Relaxed structures: P-421m BaTe3(001) on Pnma Sb2Se3(101)

2 cells of BaTe3(001) on 2 of Sb2Se3(101), with [010] along [010]; the film is strained by +4.8% and +0.1% in the plane and −1.3% along its normal. The learned potential PET-MAD placed the film on the substrate, for up to three pairs of terminations. DFT then relaxed up to 6 Å on each side of the interface, with the rest of the substrate held and the rest of the film rigid, and the same atoms of each slab alone.

The interface (20 Ba, 48 Sb, 72 Se and 60 Te atoms), relaxed in r2SCAN+rVV10:
200
Lattice="7.983 0 0 0 16.7098 0 0 0 61.44" pbc="T T F"
Se 2.996 14.915 6.779
Se 6.988 14.915 6.779
Se 0.999 11.791 8.037
Se 4.99 11.791 8.037
Sb 1.002 14.415 8.436
Sb 4.993 14.415 8.436
Se 0.988 8.284 8.475
Se 4.98 8.284 8.475
Sb 2.983 6.592 8.936
Sb 6.975 6.592 8.936
Se 0.995 4.117 9.9
Se 4.986 4.117 9.9
Sb 2.994 11.035 9.864
Sb 6.986 11.035 9.864
Sb 2.987 1.997 10.514
Sb 6.978 1.997 10.514
Se 2.996 13.41 10.874
Se 6.988 13.41 10.874
Se 0.995 0.184 11.239
Se 4.987 0.184 11.239
Se 2.987 6.963 11.533
Se 6.979 6.963 11.533
Se 1.001 10.396 12.048
Se 4.993 10.396 12.048
Sb 0.987 5.099 12.279
Sb 4.979 5.099 12.279
Se 2.994 2.97 12.909
Se 6.985 2.97 12.909
Sb 0.998 12.845 12.925
Sb 4.989 12.845 12.925
Sb 0.998 0.626 13.889
Sb 4.989 0.626 13.889
Se 2.994 15.548 14.052
Se 6.985 15.548 14.052
Sb 2.994 9.497 14.39
Sb 6.985 9.497 14.39
Se 2.994 12.143 14.767
Se 6.985 12.143 14.767
Se 2.994 6.311 14.962
Se 6.985 6.311 14.962
Se 0.998 9.389 16.183
Se 4.989 9.389 16.183
Se 0.998 3.556 16.377
Se 4.989 3.556 16.377
Sb 0.998 6.202 16.754
Sb 4.989 6.202 16.754
Se 0.998 0.151 17.092
Se 4.989 0.151 17.092
Sb 2.994 15.073 17.255
Sb 6.985 15.073 17.255
Sb 2.994 2.855 18.219
Sb 6.985 2.855 18.219
Se 0.998 12.729 18.235
Se 4.989 12.729 18.235
Sb 2.994 10.597 18.851
Sb 6.985 10.597 18.851
Se 2.994 5.293 19.127
Se 6.985 5.293 19.127
Se 0.998 8.777 19.608
Se 4.989 8.777 19.608
Se 2.994 15.53 19.888
Se 6.985 15.53 19.888
Se 0.998 2.304 20.369
Se 4.989 2.304 20.369
Sb 0.998 13.71 20.645
Sb 4.989 13.71 20.645
Sb 0.998 4.742 21.276
Sb 4.989 4.742 21.276
Se 2.994 11.578 21.261
Se 6.985 11.578 21.261
Sb 0.998 9.234 22.241
Sb 4.989 9.234 22.241
Se 2.994 7.446 22.404
Se 6.985 7.446 22.404
Sb 2.994 1.395 22.741
Sb 6.985 1.395 22.741
Se 2.994 4.041 23.118
Se 6.985 4.041 23.118
Se 2.994 14.918 23.313
Se 6.985 14.918 23.313
Se 0.998 1.286 24.534
Se 4.989 1.286 24.534
Se 0.998 12.164 24.728
Se 4.989 12.164 24.728
Sb 0.998 14.809 25.105
Sb 4.989 14.809 25.105
Se 0.998 8.759 25.443
Se 4.989 8.759 25.443
Sb 2.994 6.971 25.606
Sb 6.985 6.971 25.606
Se 0.99 4.685 26.613
Se 4.983 4.654 26.595
Sb 2.994 11.462 26.57
Sb 6.985 11.462 26.57
Sb 3.057 2.448 27.196
Sb 6.914 2.453 27.172
Se 6.983 13.89 27.532
Se 2.972 13.884 27.55
Se 0.995 0.617 27.793
Se 4.987 0.671 27.948
Se 2.988 7.426 28.261
Se 6.966 7.432 28.265
Se 4.99 10.9 28.625
Se 0.953 10.843 28.814
Sb 4.961 5.671 28.985
Sb 0.985 5.477 29.065
Sb 4.973 13.354 29.493
Se 7 3.432 29.572
Se 2.972 3.453 29.592
Sb 1.016 13.304 29.749
Sb 0.981 1.06 30.37
Se 2.917 15.94 30.678
Se 7.049 15.951 30.733
Sb 4.989 0.897 30.903
Sb 3.057 9.817 30.923
Sb 6.929 9.986 30.942
Se 2.97 12.395 31.433
Se 7.013 12.528 31.528
Se 0.954 8.96 32.338
Te 4.059 6.264 32.865
Se 4.928 9.996 32.901
Te 0.671 3.288 33.113
Te 4.822 16.692 33.635
Te 1.702 14.59 33.952
Ba 4.86 13.208 34.347
Te 2.416 4.856 34.613
Te 0.624 12.245 34.813
Ba 2.713 8.721 35.086
Ba 6.425 5.009 35.213
Ba 2.147 1.039 35.452
Te 6.509 9.058 35.785
Te 6.436 0.603 36.161
Te 4.839 10.842 37.197
Te 0.175 7.514 37.401
Te 4.207 15.065 37.427
Te 4.909 2.616 37.45
Te 4.185 6.685 37.492
Te 0.856 3.448 37.569
Te 0.862 11.663 37.633
Te 0.268 15.883 37.806
Te 2.59 5.05 39.092
Te 2.59 13.405 39.092
Ba 2.581 0.883 39.68
Ba 6.579 5.045 39.659
Ba 2.581 9.238 39.68
Ba 6.579 13.4 39.659
Te 6.562 0.875 40.239
Te 6.562 9.23 40.239
Te 4.991 2.581 41.845
Te 0.173 7.533 41.835
Te 4.991 10.936 41.845
Te 0.173 15.888 41.835
Te 0.998 3.347 41.874
Te 4.169 6.757 41.866
Te 0.998 11.701 41.874
Te 4.169 15.112 41.866
Te 2.59 5.05 43.462
Te 2.59 13.405 43.462
Ba 6.579 5.045 44.029
Ba 6.579 13.4 44.029
Ba 2.581 0.883 44.05
Ba 2.581 9.238 44.05
Te 6.562 0.875 44.609
Te 6.562 9.23 44.609
Te 4.991 2.581 46.215
Te 0.998 3.347 46.244
Te 4.169 6.757 46.236
Te 0.173 7.533 46.205
Te 4.991 10.936 46.215
Te 0.998 11.701 46.244
Te 4.169 15.112 46.236
Te 0.173 15.888 46.205
Te 2.59 5.05 47.832
Te 2.59 13.405 47.832
Ba 2.581 0.883 48.421
Ba 6.579 5.045 48.399
Ba 2.581 9.238 48.421
Ba 6.579 13.4 48.399
Te 6.562 0.875 48.979
Te 6.562 9.23 48.979
Te 4.944 2.591 50.546
Te 0.225 7.53 50.533
Te 4.944 10.946 50.546
Te 0.225 15.885 50.533
Te 0.928 3.324 50.622
Te 4.238 6.788 50.593
Te 0.928 11.679 50.622
Te 4.238 15.143 50.593
Te 2.597 5.051 52.059
Te 2.597 13.406 52.059
Ba 6.576 5.059 52.807
Ba 6.576 13.414 52.807
Ba 2.574 0.887 52.854
Ba 2.574 9.242 52.854
Te 6.566 0.868 53.212
Te 6.566 9.223 53.212
Te 0.125 7.564 54.848
Te 0.125 15.919 54.848
Te 5.056 2.544 54.853
Te 5.056 10.899 54.853

The strained slab of P-421m BaTe3(001) alone (20 Ba and 60 Te atoms), relaxed in r2SCAN+rVV10:
80
Lattice="7.983 0 0 0 16.7098 0 0 0 35.84" pbc="T T F"
Te 0.8 3.34 7.102
Te 3.89 6.695 7.107
Te 0.8 11.695 7.102
Te 3.89 15.05 7.107
Te 2.345 5.015 8.698
Te 2.345 13.37 8.698
Ba 6.343 5.022 9.045
Ba 6.343 13.377 9.045
Ba 2.354 0.853 9.094
Ba 2.354 9.208 9.094
Te 6.344 0.844 9.811
Te 6.344 9.199 9.811
Te 4.722 2.546 11.286
Te 7.967 7.491 11.278
Te 4.722 10.901 11.286
Te 7.967 15.846 11.278
Te 0.746 3.332 11.411
Te 3.958 6.697 11.409
Te 0.746 11.687 11.411
Te 3.958 15.051 11.409
Te 2.359 5.01 12.975
Te 2.359 13.365 12.975
Ba 6.348 5.005 13.542
Ba 6.348 13.36 13.542
Ba 2.35 0.843 13.564
Ba 2.35 9.197 13.564
Te 6.332 0.834 14.122
Te 6.332 9.189 14.122
Te 4.76 2.541 15.728
Te 3.938 6.717 15.749
Te 7.926 7.492 15.718
Te 4.76 10.895 15.728
Te 3.938 15.072 15.749
Te 7.926 15.847 15.718
Te 0.767 3.306 15.757
Te 0.767 11.661 15.757
Te 2.359 5.01 17.345
Te 2.359 13.365 17.345
Ba 2.35 0.843 17.934
Ba 6.348 5.005 17.912
Ba 2.35 9.197 17.934
Ba 6.348 13.36 17.912
Te 6.332 0.834 18.492
Te 6.332 9.189 18.492
Te 4.76 2.541 20.098
Te 0.767 3.306 20.127
Te 3.938 6.717 20.119
Te 7.926 7.492 20.088
Te 4.76 10.895 20.098
Te 0.767 11.661 20.127
Te 3.938 15.072 20.119
Te 7.926 15.847 20.088
Te 2.359 5.01 21.715
Te 2.359 13.365 21.715
Ba 2.35 0.843 22.304
Ba 6.348 5.005 22.283
Ba 2.35 9.197 22.304
Ba 6.348 13.36 22.283
Te 6.332 0.834 22.863
Te 6.332 9.189 22.863
Te 4.714 2.55 24.429
Te 7.977 7.49 24.416
Te 4.714 10.905 24.429
Te 7.977 15.845 24.416
Te 0.697 3.283 24.506
Te 4.007 6.747 24.476
Te 0.697 11.638 24.506
Te 4.007 15.102 24.476
Te 2.366 5.01 25.942
Te 2.366 13.365 25.942
Ba 2.344 0.847 26.737
Ba 6.345 5.018 26.69
Ba 2.344 9.202 26.737
Ba 6.345 13.373 26.69
Te 6.335 0.827 27.096
Te 6.335 9.182 27.096
Te 4.825 2.504 28.736
Te 7.877 7.524 28.731
Te 4.825 10.859 28.736
Te 7.877 15.878 28.731
